Relaxed structures from a DFT study of HCl adsorbed on Si-terminated NbSi2(10-12)

They can include metastable forms and reference structures, such as a clean host or a free molecule. Learned potentials proposed many of the starting structures, and made any amorphous part.

A slab (ClHNb27Si60), relaxed in rev-vdW-DF2 with the first 45 atoms held:
89
Lattice="14.3393 0 0 -4.658 10.7008 0 0 0 25" pbc="T T F"
Si 10.837 1.617 6
Si 6.56 2.243 6.037
Si -0.275 5.184 6
Si 9.787 5.81 6.037
Si 2.952 8.751 6
Si -1.325 9.377 6.037
Si 13.782 0.504 6.487
Si 2.67 4.071 6.487
Si 5.897 7.638 6.487
Nb 8.364 0.541 6.881
Si 4.105 1.081 6.863
Nb 11.592 4.108 6.881
Si 7.332 4.648 6.863
Nb 0.479 7.674 6.881
Si 10.559 8.215 6.863
Nb 0.284 2.986 7.313
Nb 3.511 6.553 7.313
Nb 6.738 10.12 7.313
Nb 1.702 0.082 7.744
Nb 4.929 3.648 7.744
Nb 8.156 7.215 7.744
Si 9.119 3.031 7.763
Si -1.993 6.598 7.763
Si 1.234 10.165 7.763
Si 12.238 1.901 8.138
Si 1.126 5.468 8.138
Si 4.353 9.035 8.138
Si 6.803 2.023 8.588
Si 2.526 2.649 8.626
Si 10.03 5.59 8.588
Si 5.753 6.216 8.626
Si -1.082 9.157 8.588
Si 8.981 9.783 8.626
Si 9.748 0.911 9.076
Si -1.364 4.478 9.076
Si 1.863 8.045 9.076
Nb 4.331 0.947 9.47
Si 0.071 1.487 9.451
Nb 7.558 4.514 9.47
Si 3.298 5.054 9.451
Nb 10.785 8.081 9.47
Si 6.525 8.621 9.451
Nb 10.589 3.393 9.901
Nb -0.523 6.96 9.901
Nb 2.704 10.526 9.901
Nb 12.006 0.494 10.306
Si 5.084 3.424 10.324
Nb 0.894 4.061 10.31
Si 8.312 6.991 10.322
Nb 4.121 7.628 10.31
Si -2.8 10.558 10.324
Si 8.221 2.303 10.712
Si 11.449 5.871 10.712
Si 0.336 9.438 10.713
Si 12.835 3.069 11.183
Si 1.723 6.637 11.182
Si 4.949 10.202 11.181
Si 2.724 2.43 11.257
Si 5.952 5.998 11.256
Si 9.18 9.565 11.254
Si 5.709 1.325 11.71
Si 8.937 4.891 11.708
Si -2.177 8.46 11.71
Nb 0.308 1.382 12.038
Nb 3.537 4.952 12.036
Nb 6.765 8.519 12.032
Si 10.461 1.903 12.216
Si -0.65 5.469 12.216
Si 2.578 9.036 12.217
Nb 3.357 0.204 12.41
Nb 6.585 3.771 12.41
Nb 9.811 7.338 12.408
Si 12.26 0.232 12.939
Nb 7.968 0.887 12.867
Si 1.154 3.795 12.946
Nb 11.194 4.454 12.867
Si 4.384 7.369 12.947
Nb 0.081 8.021 12.867
Si 4.203 2.638 13.207
Si 7.434 6.201 13.203
Si -3.684 9.769 13.208
Si 12.815 2.605 13.58
Si 8.918 3.298 13.607
Si 1.702 6.171 13.578
Si -2.194 6.864 13.606
Si 4.948 9.752 13.581
Si 1.035 10.431 13.606
H 8.01 8.401 15.108
Cl 7.726 8.892 16.285

A slab (ClHNb27Si60), relaxed in rev-vdW-DF2 with the first 45 atoms held:
89
Lattice="14.3393 0 0 -4.658 10.7008 0 0 0 25" pbc="T T F"
Si 10.837 1.617 6
Si 6.56 2.243 6.037
Si -0.275 5.184 6
Si 9.787 5.81 6.037
Si 2.952 8.751 6
Si -1.325 9.377 6.037
Si 13.782 0.504 6.487
Si 2.67 4.071 6.487
Si 5.897 7.638 6.487
Nb 8.364 0.541 6.881
Si 4.105 1.081 6.863
Nb 11.592 4.108 6.881
Si 7.332 4.648 6.863
Nb 0.479 7.674 6.881
Si 10.559 8.215 6.863
Nb 0.284 2.986 7.313
Nb 3.511 6.553 7.313
Nb 6.738 10.12 7.313
Nb 1.702 0.082 7.744
Nb 4.929 3.648 7.744
Nb 8.156 7.215 7.744
Si 9.119 3.031 7.763
Si -1.993 6.598 7.763
Si 1.234 10.165 7.763
Si 12.238 1.901 8.138
Si 1.126 5.468 8.138
Si 4.353 9.035 8.138
Si 6.803 2.023 8.588
Si 2.526 2.649 8.626
Si 10.03 5.59 8.588
Si 5.753 6.216 8.626
Si -1.082 9.157 8.588
Si 8.981 9.783 8.626
Si 9.748 0.911 9.076
Si -1.364 4.478 9.076
Si 1.863 8.045 9.076
Nb 4.331 0.947 9.47
Si 0.071 1.487 9.451
Nb 7.558 4.514 9.47
Si 3.298 5.054 9.451
Nb 10.785 8.081 9.47
Si 6.525 8.621 9.451
Nb 10.589 3.393 9.901
Nb -0.523 6.96 9.901
Nb 2.704 10.526 9.901
Nb 12.006 0.493 10.307
Si 5.085 3.424 10.323
Nb 0.894 4.061 10.309
Si 8.312 6.991 10.324
Nb 4.121 7.628 10.311
Si -2.801 10.558 10.324
Si 8.221 2.306 10.713
Si 11.448 5.871 10.712
Si 0.334 9.438 10.712
Si 12.836 3.069 11.182
Si 1.723 6.636 11.183
Si 4.953 10.21 11.18
Si 2.724 2.43 11.255
Si 5.954 5.997 11.253
Si 9.18 9.565 11.257
Si 5.707 1.325 11.711
Si 8.935 4.893 11.708
Si -2.177 8.459 11.71
Nb 0.308 1.384 12.037
Nb 3.536 4.949 12.035
Nb 6.763 8.518 12.035
Si 10.464 1.899 12.216
Si -0.652 5.468 12.214
Si 2.575 9.035 12.213
Nb 3.357 0.204 12.41
Nb 6.584 3.771 12.409
Nb 9.811 7.338 12.41
Si 12.27 0.219 12.943
Nb 7.967 0.886 12.867
Si 1.153 3.792 12.945
Nb 11.193 4.454 12.865
Si 4.381 7.344 12.948
Nb 0.082 8.02 12.867
Si 4.201 2.637 13.207
Si 7.43 6.205 13.207
Si -3.682 9.771 13.209
Si 12.805 2.596 13.578
Si 8.918 3.299 13.604
Si 1.694 6.162 13.577
Si -2.193 6.863 13.605
Si 4.894 9.697 13.56
Si 1.034 10.43 13.606
H 9.951 0.672 15.513
Cl 10.599 1.222 16.515

A slab (ClHNb27Si60), relaxed in rev-vdW-DF2 with the first 45 atoms held:
89
Lattice="14.3393 0 0 -4.658 10.7008 0 0 0 25" pbc="T T F"
Si 10.837 1.617 6
Si 6.56 2.243 6.037
Si -0.275 5.184 6
Si 9.787 5.81 6.037
Si 2.952 8.751 6
Si -1.325 9.377 6.037
Si 13.782 0.504 6.487
Si 2.67 4.071 6.487
Si 5.897 7.638 6.487
Nb 8.364 0.541 6.881
Si 4.105 1.081 6.863
Nb 11.592 4.108 6.881
Si 7.332 4.648 6.863
Nb 0.479 7.674 6.881
Si 10.559 8.215 6.863
Nb 0.284 2.986 7.313
Nb 3.511 6.553 7.313
Nb 6.738 10.12 7.313
Nb 1.702 0.082 7.744
Nb 4.929 3.648 7.744
Nb 8.156 7.215 7.744
Si 9.119 3.031 7.763
Si -1.993 6.598 7.763
Si 1.234 10.165 7.763
Si 12.238 1.901 8.138
Si 1.126 5.468 8.138
Si 4.353 9.035 8.138
Si 6.803 2.023 8.588
Si 2.526 2.649 8.626
Si 10.03 5.59 8.588
Si 5.753 6.216 8.626
Si -1.082 9.157 8.588
Si 8.981 9.783 8.626
Si 9.748 0.911 9.076
Si -1.364 4.478 9.076
Si 1.863 8.045 9.076
Nb 4.331 0.947 9.47
Si 0.071 1.487 9.451
Nb 7.558 4.514 9.47
Si 3.298 5.054 9.451
Nb 10.785 8.081 9.47
Si 6.525 8.621 9.451
Nb 10.589 3.393 9.901
Nb -0.523 6.96 9.901
Nb 2.704 10.526 9.901
Nb 12.006 0.494 10.306
Si 5.085 3.425 10.323
Nb 0.894 4.061 10.31
Si 8.312 6.991 10.323
Nb 4.121 7.628 10.31
Si -2.799 10.56 10.322
Si 8.221 2.303 10.712
Si 11.449 5.871 10.712
Si 0.336 9.438 10.713
Si 12.835 3.068 11.182
Si 1.723 6.637 11.182
Si 4.949 10.202 11.181
Si 2.724 2.431 11.257
Si 5.952 5.998 11.255
Si 9.18 9.565 11.257
Si 5.709 1.326 11.709
Si 8.937 4.893 11.707
Si -2.181 8.462 11.716
Nb 0.308 1.382 12.037
Nb 3.537 4.952 12.036
Nb 6.764 8.519 12.033
Si 10.461 1.903 12.215
Si -0.648 5.468 12.215
Si 2.578 9.036 12.219
Nb 3.357 0.204 12.409
Nb 6.585 3.772 12.409
Nb 9.812 7.338 12.409
Si 12.259 0.232 12.94
Nb 7.968 0.888 12.867
Si 1.155 3.796 12.946
Nb 11.194 4.453 12.867
Si 4.386 7.37 12.947
Nb 0.081 8.021 12.867
Si 4.203 2.638 13.207
Si 7.43 6.204 13.206
Si -3.686 9.772 13.212
Si 12.818 2.606 13.579
Si 8.919 3.299 13.606
Si 1.705 6.174 13.578
Si -2.189 6.858 13.606
Si 4.953 9.757 13.58
Si 1.033 10.432 13.604
H 9.136 8.884 15.192
Cl 8.409 9.018 16.278

A slab (ClHNb27Si60), relaxed in rev-vdW-DF2 with the first 45 atoms held:
89
Lattice="14.3393 0 0 -4.658 10.7008 0 0 0 25" pbc="T T F"
Si 10.837 1.617 6
Si 6.56 2.243 6.037
Si -0.275 5.184 6
Si 9.787 5.81 6.037
Si 2.952 8.751 6
Si -1.325 9.377 6.037
Si 13.782 0.504 6.487
Si 2.67 4.071 6.487
Si 5.897 7.638 6.487
Nb 8.364 0.541 6.881
Si 4.105 1.081 6.863
Nb 11.592 4.108 6.881
Si 7.332 4.648 6.863
Nb 0.479 7.674 6.881
Si 10.559 8.215 6.863
Nb 0.284 2.986 7.313
Nb 3.511 6.553 7.313
Nb 6.738 10.12 7.313
Nb 1.702 0.082 7.744
Nb 4.929 3.648 7.744
Nb 8.156 7.215 7.744
Si 9.119 3.031 7.763
Si -1.993 6.598 7.763
Si 1.234 10.165 7.763
Si 12.238 1.901 8.138
Si 1.126 5.468 8.138
Si 4.353 9.035 8.138
Si 6.803 2.023 8.588
Si 2.526 2.649 8.626
Si 10.03 5.59 8.588
Si 5.753 6.216 8.626
Si -1.082 9.157 8.588
Si 8.981 9.783 8.626
Si 9.748 0.911 9.076
Si -1.364 4.478 9.076
Si 1.863 8.045 9.076
Nb 4.331 0.947 9.47
Si 0.071 1.487 9.451
Nb 7.558 4.514 9.47
Si 3.298 5.054 9.451
Nb 10.785 8.081 9.47
Si 6.525 8.621 9.451
Nb 10.589 3.393 9.901
Nb -0.523 6.96 9.901
Nb 2.704 10.526 9.901
Nb 12.006 0.494 10.306
Si 5.084 3.424 10.324
Nb 0.894 4.061 10.31
Si 8.312 6.991 10.322
Nb 4.121 7.628 10.31
Si -2.8 10.558 10.324
Si 8.221 2.303 10.712
Si 11.449 5.871 10.712
Si 0.337 9.438 10.713
Si 12.835 3.069 11.183
Si 1.723 6.637 11.183
Si 4.949 10.202 11.181
Si 2.724 2.431 11.257
Si 5.952 5.999 11.256
Si 9.18 9.565 11.254
Si 5.709 1.325 11.71
Si 8.937 4.891 11.708
Si -2.177 8.46 11.71
Nb 0.308 1.382 12.037
Nb 3.537 4.952 12.036
Nb 6.766 8.519 12.033
Si 10.461 1.903 12.216
Si -0.65 5.469 12.216
Si 2.578 9.036 12.217
Nb 3.357 0.204 12.41
Nb 6.584 3.771 12.411
Nb 9.811 7.338 12.408
Si 12.259 0.233 12.938
Nb 7.968 0.887 12.867
Si 1.154 3.795 12.946
Nb 11.194 4.454 12.867
Si 4.385 7.368 12.947
Nb 0.081 8.021 12.867
Si 4.203 2.638 13.207
Si 7.434 6.202 13.204
Si -3.684 9.769 13.208
Si 12.815 2.606 13.58
Si 8.918 3.298 13.607
Si 1.702 6.17 13.578
Si -2.194 6.864 13.606
Si 4.947 9.751 13.581
Si 1.035 10.431 13.606
H 8.131 8.495 15.099
Cl 7.839 8.953 16.287

A slab (ClHNb27Si60), relaxed in rev-vdW-DF2 with the first 45 atoms held:
89
Lattice="14.3393 0 0 -4.658 10.7008 0 0 0 25" pbc="T T F"
Si 10.837 1.617 6
Si 6.56 2.243 6.037
Si -0.275 5.184 6
Si 9.787 5.81 6.037
Si 2.952 8.751 6
Si -1.325 9.377 6.037
Si 13.782 0.504 6.487
Si 2.67 4.071 6.487
Si 5.897 7.638 6.487
Nb 8.364 0.541 6.881
Si 4.105 1.081 6.863
Nb 11.592 4.108 6.881
Si 7.332 4.648 6.863
Nb 0.479 7.674 6.881
Si 10.559 8.215 6.863
Nb 0.284 2.986 7.313
Nb 3.511 6.553 7.313
Nb 6.738 10.12 7.313
Nb 1.702 0.082 7.744
Nb 4.929 3.648 7.744
Nb 8.156 7.215 7.744
Si 9.119 3.031 7.763
Si -1.993 6.598 7.763
Si 1.234 10.165 7.763
Si 12.238 1.901 8.138
Si 1.126 5.468 8.138
Si 4.353 9.035 8.138
Si 6.803 2.023 8.588
Si 2.526 2.649 8.626
Si 10.03 5.59 8.588
Si 5.753 6.216 8.626
Si -1.082 9.157 8.588
Si 8.981 9.783 8.626
Si 9.748 0.911 9.076
Si -1.364 4.478 9.076
Si 1.863 8.045 9.076
Nb 4.331 0.947 9.47
Si 0.071 1.487 9.451
Nb 7.558 4.514 9.47
Si 3.298 5.054 9.451
Nb 10.785 8.081 9.47
Si 6.525 8.621 9.451
Nb 10.589 3.393 9.901
Nb -0.523 6.96 9.901
Nb 2.704 10.526 9.901
Nb 12.006 0.494 10.306
Si 5.084 3.424 10.324
Nb 0.894 4.061 10.31
Si 8.312 6.991 10.322
Nb 4.121 7.628 10.31
Si -2.8 10.558 10.324
Si 8.221 2.303 10.712
Si 11.449 5.871 10.712
Si 0.336 9.438 10.713
Si 12.835 3.068 11.182
Si 1.723 6.637 11.182
Si 4.949 10.202 11.181
Si 2.724 2.43 11.257
Si 5.952 5.999 11.256
Si 9.18 9.565 11.254
Si 5.709 1.325 11.71
Si 8.937 4.891 11.708
Si -2.177 8.46 11.71
Nb 0.308 1.382 12.038
Nb 3.537 4.952 12.036
Nb 6.765 8.519 12.032
Si 10.461 1.902 12.216
Si -0.65 5.469 12.216
Si 2.578 9.036 12.217
Nb 3.357 0.204 12.41
Nb 6.584 3.771 12.411
Nb 9.811 7.338 12.408
Si 12.26 0.233 12.938
Nb 7.968 0.887 12.867
Si 1.154 3.796 12.946
Nb 11.193 4.454 12.867
Si 4.384 7.369 12.947
Nb 0.081 8.021 12.867
Si 4.203 2.638 13.207
Si 7.434 6.202 13.204
Si -3.685 9.769 13.208
Si 12.816 2.607 13.58
Si 8.918 3.298 13.607
Si 1.703 6.172 13.578
Si -2.194 6.864 13.606
Si 4.949 9.753 13.582
Si 1.035 10.431 13.606
H 8.057 8.446 15.107
Cl 7.769 8.92 16.29
